Relaxed structures from a DFT study of Sn on Zn's site in ZnO (P63mc)

They can include metastable forms and reference structures, such as a clean host or a free molecule. Learned potentials proposed many of the starting structures, and made any amorphous part.

A periodic cell (O150SnZn149, charge +2), relaxed in HSE06:
300
Lattice="16.2469 0 0 -8.1234 14.0702 0 0 0 15.663" pbc="T T T"
Zn 3.235 1.89 0.011
Zn 6.498 1.892 0.026
Zn 9.76 1.89 0.011
Zn -3.256 7.486 0.011
Zn 0.005 7.486 0.011
Zn -4.888 10.311 0.026
Zn 1.637 10.31 0.026
Zn -6.518 13.137 0.011
Zn 3.267 13.137 0.011
Zn -1.626 10.234 0.068
Zn -3.324 13.175 0.068
Zn 0.073 13.175 0.068
O 0.002 1.874 1.975
O 3.257 1.869 1.986
O 6.498 1.868 1.997
O 9.739 1.869 1.986
O 12.994 1.874 1.975
O -1.626 4.694 1.975
O 1.625 4.691 1.974
O 4.874 4.687 1.975
O 8.122 4.687 1.975
O 11.37 4.691 1.974
O -3.248 7.515 1.986
O -0.003 7.515 1.986
O 3.247 7.506 1.975
O 6.498 7.504 1.971
O 9.749 7.507 1.975
O -4.868 10.322 1.997
O -1.626 10.33 2.006
O 1.617 10.322 1.997
O 4.87 10.319 1.974
O 8.126 10.319 1.974
O -6.49 13.129 1.986
O -3.24 13.127 2.006
O -0.011 13.127 2.006
O 3.239 13.129 1.986
O 6.498 13.131 1.974
Zn 1.621 0.94 2.611
Zn 4.872 0.947 2.643
Zn 8.123 0.947 2.643
Zn 11.375 0.94 2.611
Zn 14.621 0.938 2.6
Zn -0.001 3.752 2.601
Zn 3.249 3.756 2.606
Zn 6.498 3.759 2.611
Zn 9.747 3.756 2.606
Zn 12.997 3.752 2.6
Zn -1.626 6.563 2.611
Zn 1.627 6.565 2.606
Zn 4.874 6.567 2.6
Zn 8.121 6.567 2.6
Zn 11.369 6.565 2.606
Zn -3.257 9.375 2.643
Zn 0.006 9.375 2.643
Zn 3.255 9.377 2.611
Zn 6.498 9.379 2.6
Zn 9.741 9.377 2.611
Zn -4.883 12.191 2.643
Zn 1.632 12.191 2.643
Zn 4.876 12.192 2.606
Zn 8.12 12.192 2.606
Zn -1.626 12.194 2.67
O 1.625 0.937 4.592
O 4.874 0.931 4.62
O 8.121 0.931 4.62
O 11.371 0.938 4.592
O 14.621 0.937 4.583
O 0 3.752 4.583
O 3.25 3.751 4.589
O 6.498 3.75 4.592
O 9.746 3.751 4.588
O 12.996 3.752 4.583
O -1.626 6.567 4.592
O 1.624 6.568 4.588
O 4.873 6.566 4.584
O 8.123 6.566 4.584
O 11.372 6.568 4.589
O -3.245 9.385 4.62
O -0.006 9.385 4.62
O 3.247 9.381 4.592
O 6.498 9.38 4.584
O 9.749 9.381 4.592
O -4.868 12.197 4.62
O -1.626 12.194 4.644
O 1.617 12.197 4.62
O 4.872 12.194 4.588
O 8.124 12.194 4.588
Zn -0.004 1.878 5.208
Zn 3.241 1.882 5.219
Zn 6.498 1.886 5.228
Zn 9.755 1.882 5.219
Zn 13 1.878 5.208
Zn -1.626 4.686 5.208
Zn 1.623 4.689 5.208
Zn 4.872 4.694 5.212
Zn 8.123 4.694 5.212
Zn 11.373 4.689 5.208
Zn -3.252 7.495 5.219
Zn 0 7.495 5.219
Zn 3.251 7.502 5.211
Zn 6.498 7.504 5.207
Zn 9.744 7.502 5.212
Zn -4.883 10.314 5.228
Zn 1.632 10.314 5.227
Zn 4.877 10.317 5.212
Zn 8.119 10.317 5.212
Zn -6.509 13.136 5.219
Zn 3.258 13.136 5.219
Zn 6.498 13.134 5.208
Zn -1.626 10.313 5.26
Zn -3.255 13.135 5.26
Zn 0.003 13.135 5.26
O -0.003 1.877 7.194
O 3.244 1.879 7.207
O 6.498 1.882 7.216
O 9.751 1.879 7.206
O 12.998 1.877 7.194
O -1.626 4.688 7.194
O 1.622 4.689 7.195
O 4.873 4.691 7.198
O 8.123 4.691 7.198
O 11.374 4.689 7.195
O -3.251 7.499 7.206
O 0 7.499 7.206
O 3.249 7.503 7.198
O 6.498 7.504 7.194
O 9.747 7.503 7.198
O -4.88 10.315 7.216
O 1.629 10.315 7.216
O 4.875 10.318 7.198
O 8.121 10.318 7.198
O -6.504 13.134 7.207
O 3.253 13.134 7.206
O 6.498 13.134 7.194
O -1.626 10.321 7.261
O -3.248 13.131 7.261
O -0.003 13.131 7.261
Zn 1.615 0.943 7.818
Zn 11.381 0.943 7.818
Zn 14.621 0.94 7.815
Zn 4.867 0.963 7.819
Zn 8.128 0.964 7.819
Zn -0.002 3.751 7.815
Zn 3.246 3.761 7.817
Zn 6.498 3.768 7.822
Zn 9.749 3.761 7.817
Zn 12.998 3.752 7.815
Zn -1.626 6.556 7.818
Zn 1.63 6.56 7.817
Zn 4.876 6.568 7.817
Zn 8.12 6.568 7.817
Zn 11.365 6.56 7.817
Zn -3.269 9.362 7.819
Zn 0.018 9.362 7.819
Zn 3.262 9.372 7.822
Zn 6.498 9.377 7.817
Zn 9.734 9.372 7.822
Zn -4.9 12.187 7.819
Zn -1.626 12.194 7.849
Zn 1.649 12.187 7.819
Zn 4.882 12.192 7.817
Zn 8.114 12.192 7.817
O 1.621 0.94 9.808
O 11.374 0.94 9.808
O 14.621 0.938 9.803
O 4.87 0.955 9.825
O 8.125 0.955 9.825
O -0.001 3.752 9.803
O 3.249 3.758 9.806
O 6.498 3.758 9.813
O 9.746 3.758 9.806
O 12.997 3.752 9.803
O -1.626 6.563 9.808
O 1.629 6.564 9.806
O 4.875 6.567 9.806
O 8.121 6.567 9.806
O 11.366 6.564 9.806
O -3.263 9.37 9.825
O 0.012 9.37 9.825
O 3.254 9.377 9.813
O 6.498 9.378 9.806
O 9.742 9.377 9.813
O -4.891 12.188 9.825
O 1.639 12.188 9.825
O 4.878 12.191 9.806
O 8.118 12.191 9.806
O -1.626 12.194 9.924
Zn -1.626 10.263 10.325
Zn -3.298 13.16 10.326
Zn 0.047 13.16 10.325
Zn -0.008 1.88 10.426
Zn 3.226 1.896 10.422
Zn 6.498 1.899 10.428
Zn 9.769 1.896 10.422
Zn 13.004 1.88 10.426
Zn -1.626 4.682 10.426
Zn 1.62 4.688 10.423
Zn 4.871 4.698 10.427
Zn 8.125 4.698 10.427
Zn 11.376 4.688 10.423
Zn -3.256 7.475 10.422
Zn 0.005 7.475 10.422
Zn 3.254 7.498 10.427
Zn 6.498 7.504 10.427
Zn 9.742 7.498 10.427
Zn -4.895 10.307 10.427
Zn 1.644 10.307 10.427
Zn 4.881 10.317 10.427
Zn 8.115 10.317 10.427
Zn -6.527 13.142 10.422
Zn 3.276 13.142 10.422
Zn 6.498 13.137 10.423
O -0.004 1.878 12.414
O 3.234 1.878 12.415
O 6.498 1.864 12.426
O 9.762 1.879 12.415
O 13 1.878 12.414
O -1.625 4.686 12.414
O 1.618 4.687 12.412
O 4.87 4.686 12.417
O 8.125 4.686 12.417
O 11.378 4.687 12.412
O -3.245 7.491 12.415
O -0.006 7.49 12.415
O 3.243 7.504 12.417
O 6.498 7.504 12.416
O 9.753 7.504 12.417
O -4.864 10.324 12.426
O -1.625 10.323 12.434
O 1.613 10.324 12.426
O 4.871 10.323 12.417
O 8.125 10.323 12.417
O -6.509 13.144 12.415
O -3.246 13.13 12.434
O -0.005 13.13 12.433
O 3.258 13.144 12.415
O 6.498 13.139 12.412
Zn 14.621 0.943 13.043
Zn -0.005 3.75 13.043
Zn 13.001 3.75 13.043
Zn 3.238 3.769 13.043
Zn 6.498 3.777 13.045
Zn 9.757 3.769 13.043
Zn 1.633 6.549 13.043
Zn 11.362 6.549 13.043
Zn 4.875 6.567 13.04
Zn 8.121 6.567 13.04
Zn 3.27 9.368 13.045
Zn 6.498 9.378 13.04
Zn 9.726 9.368 13.045
Sn -1.625 12.194 13.012
Zn 4.893 12.195 13.043
Zn 8.103 12.195 13.043
Zn 1.603 0.95 13.052
Zn 4.846 1.049 13.076
Zn 8.15 1.049 13.076
Zn 11.393 0.95 13.052
Zn -1.626 6.542 13.052
Zn -3.332 9.301 13.076
Zn 0.082 9.301 13.076
Zn -4.985 12.163 13.076
Zn 1.734 12.163 13.076
O 1.631 0.934 15.033
O 4.881 0.929 15.034
O 8.115 0.929 15.034
O 11.365 0.934 15.033
O 14.621 0.937 15.027
O 3.251 3.749 15.026
O 6.498 3.743 15.027
O 9.745 3.749 15.026
O 0.001 3.753 15.027
O 12.995 3.753 15.027
O -1.626 6.575 15.033
O 1.622 6.57 15.026
O 4.872 6.566 15.024
O 8.123 6.566 15.024
O 11.373 6.57 15.026
O -3.246 9.391 15.034
O -0.005 9.391 15.034
O 3.241 9.385 15.027
O 6.498 9.381 15.024
O 9.755 9.385 15.027
O -4.863 12.192 15.034
O -1.626 12.194 14.986
O 1.612 12.192 15.034
O 4.869 12.194 15.026
O 8.127 12.194 15.026
Zn -0.004 1.878 15.656
Zn 13 1.878 15.656
Zn -1.625 4.686 15.656
Zn 1.624 4.69 15.656
Zn 4.874 4.695 15.657
Zn 8.122 4.695 15.657
Zn 11.372 4.69 15.656
Zn 3.253 7.502 15.657
Zn 6.498 7.504 15.652
Zn 9.743 7.502 15.657
Zn 4.877 10.316 15.656
Zn 8.119 10.316 15.656
Zn 6.498 13.133 15.656

A periodic cell (O150SnZn149, charge +2), relaxed in DD-r2SCAN (23.1% exact exchange):
300
Lattice="16.1289 0 0 -8.0644 13.968 0 0 0 15.5288" pbc="T T T"
Zn 3.215 1.874 0.014
Zn 6.451 1.876 0.029
Zn 9.687 1.874 0.014
Zn -3.232 7.435 0.014
Zn 0.004 7.435 0.014
Zn -4.852 10.236 0.029
Zn 1.624 10.236 0.029
Zn -6.468 13.04 0.014
Zn 3.24 13.04 0.014
Zn -1.614 10.166 0.074
Zn -3.294 13.076 0.074
Zn 0.066 13.076 0.074
O 0.003 1.861 1.961
O 3.235 1.855 1.974
O 6.451 1.853 1.986
O 9.667 1.855 1.974
O 12.899 1.861 1.961
O -1.614 4.66 1.961
O 1.614 4.657 1.961
O 4.839 4.653 1.961
O 8.063 4.653 1.961
O 11.288 4.657 1.961
O 6.451 7.45 1.958
O -3.224 7.462 1.974
O -0.003 7.462 1.974
O 3.223 7.452 1.961
O 9.679 7.452 1.961
O -4.831 10.248 1.986
O 1.604 10.248 1.986
O 4.835 10.244 1.961
O 8.067 10.244 1.961
O -1.614 10.257 1.999
O -6.441 13.033 1.974
O -3.215 13.03 1.999
O -0.013 13.03 1.999
O 3.213 13.033 1.974
O 6.451 13.035 1.961
Zn 1.609 0.933 2.591
Zn 4.837 0.939 2.627
Zn 8.064 0.939 2.627
Zn 11.292 0.933 2.591
Zn 14.515 0.932 2.579
Zn -0.001 3.725 2.579
Zn 3.225 3.728 2.585
Zn 6.451 3.732 2.59
Zn 9.676 3.728 2.585
Zn 12.903 3.725 2.579
Zn -1.614 6.515 2.591
Zn 1.615 6.517 2.585
Zn 4.839 6.519 2.578
Zn 8.063 6.519 2.578
Zn 11.287 6.517 2.585
Zn -3.233 9.308 2.627
Zn 0.005 9.308 2.627
Zn 3.231 9.309 2.59
Zn 6.451 9.311 2.578
Zn 9.671 9.309 2.59
Zn -4.846 12.103 2.627
Zn 1.619 12.103 2.627
Zn 4.84 12.104 2.585
Zn 8.061 12.104 2.585
Zn -1.614 12.106 2.662
O 14.515 0.931 4.547
O 0 3.725 4.547
O 12.902 3.725 4.547
O 4.838 6.519 4.547
O 8.064 6.519 4.547
O 6.451 9.312 4.547
O 1.613 0.931 4.557
O 4.839 0.923 4.59
O 8.062 0.923 4.59
O 11.288 0.931 4.557
O 3.227 3.724 4.553
O 6.451 3.723 4.557
O 9.675 3.724 4.553
O -1.614 6.52 4.557
O 1.612 6.52 4.553
O 11.29 6.521 4.553
O -3.22 9.317 4.59
O -0.007 9.317 4.59
O 3.223 9.313 4.557
O 9.678 9.313 4.557
O -4.832 12.109 4.59
O -1.614 12.106 4.62
O 1.604 12.109 4.59
O 4.836 12.105 4.553
O 8.065 12.105 4.553
Zn -0.005 1.865 5.164
Zn 3.217 1.869 5.177
Zn 6.451 1.873 5.188
Zn 9.685 1.869 5.177
Zn 12.906 1.865 5.164
Zn -1.614 4.652 5.164
Zn 1.611 4.655 5.164
Zn 4.837 4.66 5.168
Zn 8.064 4.66 5.168
Zn 11.291 4.655 5.164
Zn -3.228 7.439 5.177
Zn 0.001 7.439 5.177
Zn 3.228 7.447 5.168
Zn 6.451 7.45 5.164
Zn 9.673 7.447 5.168
Zn -4.848 10.238 5.188
Zn -1.614 10.238 5.228
Zn 1.621 10.238 5.188
Zn 4.842 10.242 5.168
Zn 8.06 10.242 5.168
Zn -6.462 13.041 5.177
Zn -3.231 13.039 5.228
Zn 0.004 13.04 5.228
Zn 3.235 13.041 5.177
Zn 6.451 13.038 5.164
O -0.003 1.864 7.135
O 3.22 1.866 7.149
O 9.682 1.866 7.149
O 12.905 1.864 7.135
O -1.614 4.654 7.135
O 1.61 4.655 7.135
O 4.837 4.658 7.14
O 8.064 4.658 7.14
O 11.291 4.655 7.135
O -3.227 7.444 7.149
O 0 7.444 7.149
O 3.226 7.449 7.14
O 6.451 7.45 7.135
O 9.676 7.449 7.14
O 4.839 10.243 7.14
O 8.062 10.243 7.14
O -6.458 13.04 7.149
O 3.231 13.04 7.149
O 6.451 13.039 7.135
O 6.451 1.869 7.161
O -4.845 10.24 7.161
O -1.614 10.247 7.215
O 1.618 10.24 7.161
O -3.224 13.035 7.215
O -0.004 13.035 7.215
Zn 14.515 0.933 7.749
Zn -0.002 3.724 7.749
Zn 12.904 3.724 7.749
Zn 1.602 0.937 7.752
Zn 11.3 0.937 7.752
Zn 4.831 0.959 7.757
Zn 8.07 0.959 7.757
Zn 3.223 3.735 7.751
Zn 6.451 3.742 7.758
Zn 9.679 3.735 7.751
Zn -1.614 6.507 7.752
Zn 1.619 6.512 7.751
Zn 4.841 6.52 7.752
Zn 8.061 6.52 7.752
Zn 11.282 6.512 7.751
Zn -3.247 9.293 7.757
Zn 0.02 9.293 7.757
Zn 3.24 9.304 7.758
Zn 6.451 9.309 7.752
Zn 9.662 9.304 7.758
Zn -4.867 12.098 7.757
Zn -1.614 12.106 7.801
Zn 1.639 12.098 7.757
Zn 4.848 12.103 7.751
Zn 8.054 12.103 7.751
O 1.609 0.933 9.727
O 11.293 0.933 9.727
O 14.515 0.931 9.722
O 4.835 0.951 9.747
O 8.067 0.951 9.747
O -0.001 3.725 9.722
O 3.226 3.733 9.725
O 6.451 3.733 9.733
O 9.676 3.733 9.725
O 12.902 3.725 9.722
O -1.614 6.515 9.727
O 1.619 6.515 9.725
O 4.84 6.52 9.725
O 8.061 6.52 9.725
O 11.282 6.515 9.725
O -3.242 9.299 9.747
O 0.015 9.299 9.747
O 3.232 9.308 9.733
O 6.451 9.31 9.725
O 9.67 9.308 9.733
O -4.858 12.099 9.747
O 1.631 12.099 9.747
O 4.844 12.101 9.725
O 8.057 12.101 9.725
O -1.614 12.106 9.865
Zn -1.614 10.181 10.242
Zn -3.28 13.068 10.242
Zn 0.053 13.068 10.242
Zn -0.009 1.867 10.338
Zn 3.201 1.884 10.334
Zn 6.451 1.888 10.342
Zn 9.701 1.884 10.334
Zn 12.91 1.867 10.338
Zn -1.614 4.647 10.338
Zn 1.608 4.654 10.336
Zn 4.835 4.665 10.34
Zn 8.066 4.665 10.34
Zn 11.293 4.654 10.336
Zn -3.233 7.418 10.334
Zn 0.006 7.418 10.334
Zn 3.231 7.443 10.34
Zn 6.451 7.45 10.34
Zn 9.67 7.443 10.34
Zn -4.861 10.231 10.342
Zn 1.634 10.231 10.342
Zn 4.847 10.241 10.34
Zn 8.055 10.241 10.34
Zn -6.483 13.047 10.334
Zn 3.256 13.047 10.334
Zn 6.451 13.042 10.336
O 6.451 1.847 12.324
O -0.005 1.865 12.31
O 3.207 1.866 12.312
O 9.694 1.866 12.312
O 12.907 1.865 12.31
O -1.614 4.651 12.31
O 1.606 4.653 12.309
O 4.835 4.651 12.315
O 8.066 4.651 12.315
O 11.296 4.653 12.309
O -3.221 7.433 12.312
O -0.007 7.433 12.312
O 3.219 7.45 12.315
O 6.451 7.45 12.313
O 9.682 7.45 12.315
O -1.614 10.241 12.33
O 4.835 10.248 12.315
O 8.067 10.248 12.315
O -4.826 10.251 12.325
O 1.599 10.251 12.324
O -3.228 13.038 12.33
O 0.001 13.038 12.33
O 6.451 13.044 12.309
O -6.464 13.05 12.312
O 3.237 13.05 12.312
Zn 1.59 0.944 12.943
Zn 11.312 0.944 12.943
Zn 14.515 0.936 12.933
Zn -0.005 3.723 12.933
Zn 3.214 3.742 12.934
Zn 6.451 3.747 12.935
Zn 9.687 3.742 12.934
Zn 12.906 3.723 12.933
Zn -1.614 6.493 12.943
Zn 1.621 6.501 12.934
Zn 4.84 6.52 12.929
Zn 8.062 6.52 12.929
Zn 11.28 6.501 12.934
Zn 3.244 9.301 12.935
Zn 6.451 9.31 12.929
Zn 9.658 9.301 12.935
Sn -1.614 12.106 12.894
Zn 4.858 12.107 12.934
Zn 8.044 12.107 12.934
Zn 4.807 1.04 12.965
Zn 8.095 1.04 12.965
Zn -3.305 9.231 12.965
Zn 0.078 9.231 12.965
Zn -4.949 12.078 12.965
Zn 1.721 12.078 12.965
O 1.62 0.927 14.909
O 4.846 0.92 14.91
O 8.055 0.92 14.91
O 11.281 0.927 14.909
O 14.515 0.93 14.902
O 0.001 3.726 14.902
O 3.228 3.721 14.902
O 6.451 3.715 14.902
O 9.673 3.721 14.902
O 12.901 3.726 14.902
O -1.614 6.528 14.909
O 1.61 6.523 14.902
O 4.837 6.518 14.898
O 8.065 6.518 14.898
O 11.292 6.523 14.902
O -3.221 9.325 14.91
O -0.007 9.325 14.91
O 3.216 9.317 14.902
O 6.451 9.313 14.898
O 9.685 9.317 14.902
O -4.825 12.104 14.91
O -1.614 12.106 14.86
O 1.598 12.104 14.91
O 4.833 12.105 14.902
O 8.069 12.105 14.902
Zn -0.004 1.864 15.524
Zn 12.905 1.864 15.524
Zn -1.614 4.653 15.524
Zn 1.612 4.656 15.524
Zn 4.839 4.66 15.524
Zn 8.063 4.661 15.524
Zn 11.289 4.656 15.524
Zn 3.229 7.448 15.524
Zn 6.451 7.45 15.519
Zn 9.672 7.448 15.524
Zn 4.841 10.24 15.524
Zn 8.06 10.24 15.524
Zn 6.451 13.037 15.524

A periodic cell (O150SnZn149, charge +2), relaxed in r2SCAN:
300
Lattice="16.1778 0 0 -8.0889 14.0103 0 0 0 15.6339" pbc="T T T"
Zn 3.224 1.88 0.017
Zn 6.47 1.883 0.033
Zn 9.717 1.88 0.017
Zn 4.853 4.675 -0.002
Zn 8.087 4.675 -0.002
Zn -3.242 7.457 0.017
Zn 0.004 7.457 0.017
Zn 3.239 7.471 -0.002
Zn 9.701 7.471 -0.002
Zn -4.867 10.267 0.033
Zn 1.63 10.267 0.033
Zn 4.856 10.271 -0.002
Zn 8.084 10.271 -0.002
Zn -6.488 13.08 0.017
Zn 3.251 13.08 0.017
Zn -1.619 10.194 0.079
Zn -3.306 13.117 0.079
Zn 0.069 13.117 0.079
O 0.002 1.866 1.972
O 3.244 1.861 1.985
O 6.47 1.859 1.997
O 9.697 1.861 1.985
O 12.938 1.866 1.972
O -1.619 4.674 1.972
O 1.618 4.671 1.972
O 4.853 4.667 1.972
O 8.087 4.667 1.972
O 11.322 4.671 1.972
O -3.234 7.484 1.985
O -0.003 7.484 1.985
O 3.233 7.475 1.972
O 6.47 7.472 1.968
O 9.708 7.475 1.972
O -4.846 10.279 1.997
O -1.619 10.287 2.011
O 1.609 10.279 1.997
O 4.85 10.275 1.972
O 8.091 10.275 1.972
O -6.461 13.073 1.985
O -3.226 13.07 2.011
O -0.012 13.07 2.011
O 3.224 13.073 1.985
O 6.47 13.075 1.972
Zn 1.614 0.936 2.611
Zn 4.852 0.942 2.648
Zn 8.089 0.942 2.648
Zn 11.327 0.936 2.611
Zn 14.559 0.934 2.6
Zn -0.001 3.736 2.6
Zn 3.235 3.74 2.606
Zn 6.47 3.743 2.611
Zn 9.706 3.74 2.606
Zn 12.942 3.736 2.6
Zn -1.619 6.535 2.611
Zn 1.62 6.537 2.606
Zn 4.854 6.539 2.599
Zn 8.087 6.539 2.599
Zn 11.321 6.537 2.606
Zn -3.243 9.336 2.648
Zn 0.006 9.336 2.648
Zn 3.241 9.337 2.611
Zn 6.47 9.339 2.599
Zn 9.7 9.337 2.611
Zn -4.861 12.139 2.648
Zn 1.624 12.139 2.648
Zn 4.855 12.141 2.606
Zn 8.085 12.141 2.606
Zn -1.619 12.142 2.68
O 1.618 0.934 4.585
O 4.854 0.926 4.617
O 8.087 0.926 4.617
O 11.323 0.934 4.585
O 14.559 0.933 4.574
O 0 3.737 4.574
O 3.236 3.735 4.58
O 6.47 3.735 4.585
O 9.704 3.735 4.58
O 12.941 3.737 4.574
O -1.619 6.539 4.585
O 1.617 6.54 4.58
O 4.853 6.538 4.575
O 8.088 6.538 4.575
O 11.324 6.54 4.58
O -3.23 9.345 4.617
O -0.007 9.345 4.617
O 3.233 9.341 4.585
O 6.47 9.34 4.575
O 9.707 9.341 4.585
O -4.847 12.145 4.617
O -1.619 12.142 4.645
O 1.61 12.145 4.617
O 4.851 12.142 4.58
O 8.09 12.142 4.58
Zn -0.005 1.871 5.202
Zn 3.226 1.875 5.215
Zn 6.47 1.878 5.225
Zn 9.714 1.875 5.215
Zn 12.945 1.871 5.202
Zn -1.619 4.666 5.202
Zn 1.616 4.67 5.202
Zn 4.852 4.674 5.206
Zn 8.089 4.674 5.206
Zn 11.325 4.67 5.202
Zn -3.238 7.462 5.215
Zn 0.001 7.462 5.215
Zn 3.238 7.47 5.206
Zn 6.47 7.472 5.202
Zn 9.703 7.47 5.206
Zn -4.863 10.269 5.225
Zn 1.626 10.269 5.225
Zn 4.856 10.273 5.206
Zn 8.084 10.273 5.206
Zn -6.482 13.08 5.215
Zn 3.244 13.08 5.215
Zn 6.47 13.078 5.202
Zn -1.619 10.27 5.265
Zn -3.24 13.079 5.265
Zn 0.003 13.079 5.265
O -0.003 1.87 7.18
O 3.23 1.872 7.194
O 6.47 1.875 7.206
O 9.711 1.872 7.194
O 12.944 1.87 7.18
O -1.619 4.667 7.18
O 1.615 4.669 7.18
O 4.852 4.672 7.184
O 8.089 4.672 7.184
O 11.326 4.669 7.18
O -3.237 7.466 7.194
O 0 7.466 7.194
O 3.236 7.471 7.184
O 6.47 7.472 7.18
O 9.705 7.471 7.184
O -4.86 10.271 7.206
O 1.623 10.271 7.206
O 4.854 10.274 7.184
O 8.086 10.274 7.184
O -6.478 13.079 7.194
O 3.24 13.079 7.194
O 6.47 13.079 7.18
O -1.619 10.278 7.257
O -3.233 13.075 7.257
O -0.004 13.075 7.257
Zn 1.607 0.94 7.808
Zn 11.334 0.94 7.808
Zn 14.559 0.936 7.804
Zn 4.846 0.961 7.812
Zn 8.095 0.961 7.812
Zn -0.002 3.736 7.804
Zn 3.232 3.746 7.806
Zn 9.708 3.746 7.806
Zn 12.943 3.736 7.804
Zn 6.47 3.753 7.813
Zn -1.619 6.527 7.808
Zn 1.624 6.531 7.806
Zn 4.856 6.54 7.807
Zn 8.085 6.54 7.807
Zn 11.316 6.531 7.806
Zn -3.256 9.321 7.812
Zn 0.019 9.321 7.812
Zn 3.25 9.332 7.813
Zn 6.47 9.337 7.807
Zn 9.691 9.332 7.813
Zn -4.881 12.135 7.812
Zn 1.644 12.135 7.812
Zn 4.862 12.14 7.806
Zn 8.078 12.14 7.806
Zn -1.619 12.142 7.857
O 1.613 0.936 9.79
O 11.327 0.936 9.79
O 14.559 0.934 9.784
O 4.849 0.955 9.809
O 8.091 0.955 9.809
O -0.001 3.736 9.784
O 3.236 3.744 9.787
O 6.47 3.745 9.796
O 9.705 3.744 9.787
O 12.941 3.736 9.784
O -1.619 6.534 9.79
O 1.625 6.535 9.787
O 4.855 6.54 9.787
O 8.086 6.54 9.787
O 11.316 6.535 9.787
O -3.253 9.327 9.809
O 0.016 9.327 9.809
O 3.242 9.336 9.796
O 6.47 9.338 9.787
O 9.698 9.336 9.796
O -4.874 12.135 9.809
O 1.637 12.135 9.809
O 4.859 12.137 9.787
O 8.081 12.137 9.787
O -1.619 12.142 9.922
Zn -1.619 10.212 10.316
Zn -3.291 13.108 10.316
Zn 0.053 13.108 10.316
Zn -0.009 1.873 10.411
Zn 3.21 1.89 10.407
Zn 6.47 1.894 10.415
Zn 9.73 1.89 10.407
Zn 12.949 1.873 10.411
Zn -1.619 4.661 10.411
Zn 1.613 4.668 10.409
Zn 4.85 4.679 10.413
Zn 8.091 4.679 10.413
Zn 11.328 4.668 10.409
Zn -3.243 7.44 10.407
Zn 0.006 7.44 10.407
Zn 3.241 7.466 10.413
Zn 6.47 7.472 10.413
Zn 9.7 7.466 10.413
Zn -4.877 10.261 10.415
Zn 1.639 10.261 10.415
Zn 4.861 10.272 10.413
Zn 8.079 10.272 10.413
Zn -6.503 13.087 10.407
Zn 3.266 13.087 10.407
Zn 6.47 13.081 10.409
O -0.006 1.871 12.39
O 3.215 1.873 12.391
O 6.47 1.855 12.405
O 9.725 1.873 12.391
O 12.946 1.871 12.39
O -1.619 4.664 12.39
O 1.611 4.667 12.389
O 4.85 4.666 12.395
O 8.091 4.666 12.395
O 11.33 4.666 12.389
O -3.231 7.453 12.391
O -0.007 7.453 12.391
O 3.229 7.472 12.395
O 6.47 7.472 12.393
O 9.711 7.472 12.395
O -4.842 10.281 12.405
O -1.619 10.26 12.408
O 1.605 10.281 12.404
O 4.85 10.279 12.395
O 8.091 10.279 12.395
O -6.485 13.091 12.391
O -3.249 13.084 12.408
O 0.012 13.084 12.408
O 3.248 13.091 12.391
O 6.47 13.084 12.389
Zn 1.594 0.948 13.035
Zn 11.347 0.948 13.035
Zn 14.559 0.939 13.024
Zn -0.005 3.734 13.024
Zn 12.945 3.734 13.024
Zn 3.224 3.754 13.025
Zn 6.47 3.758 13.026
Zn 9.716 3.754 13.025
Zn -1.619 6.512 13.035
Zn 1.627 6.521 13.025
Zn 4.854 6.539 13.02
Zn 8.086 6.539 13.02
Zn 11.314 6.521 13.025
Zn 3.254 9.329 13.026
Zn 6.47 9.338 13.02
Zn 9.687 9.329 13.026
Sn -1.619 12.142 12.989
Zn 4.873 12.143 13.025
Zn 8.068 12.143 13.025
Zn 4.821 1.046 13.057
Zn 8.12 1.046 13.057
Zn -3.317 9.257 13.057
Zn 0.08 9.257 13.057
Zn -4.967 12.114 13.057
Zn 1.73 12.114 13.057
O 1.625 0.93 15.008
O 4.861 0.924 15.01
O 8.08 0.924 15.01
O 11.316 0.93 15.008
O 14.559 0.932 15
O 0.001 3.737 15
O 3.238 3.732 15
O 6.47 3.727 15
O 9.703 3.732 15
O 12.94 3.737 15
O -1.619 6.547 15.008
O 1.615 6.543 15
O 4.852 6.538 14.996
O 8.089 6.538 14.996
O 11.325 6.543 15
O 3.227 9.345 15
O 6.47 9.341 14.996
O 9.714 9.345 15
O -3.232 9.353 15.01
O -0.005 9.353 15.01
O -4.842 12.14 15.01
O -1.619 12.142 14.974
O 1.604 12.14 15.01
O 4.848 12.142 15
O 8.093 12.142 15
Zn -0.004 1.87 15.632
Zn 12.944 1.87 15.632
Zn -1.619 4.667 15.632
Zn 1.617 4.67 15.632
Zn 11.324 4.67 15.632
Zn 6.47 7.472 15.627
Zn 6.47 13.076 15.632
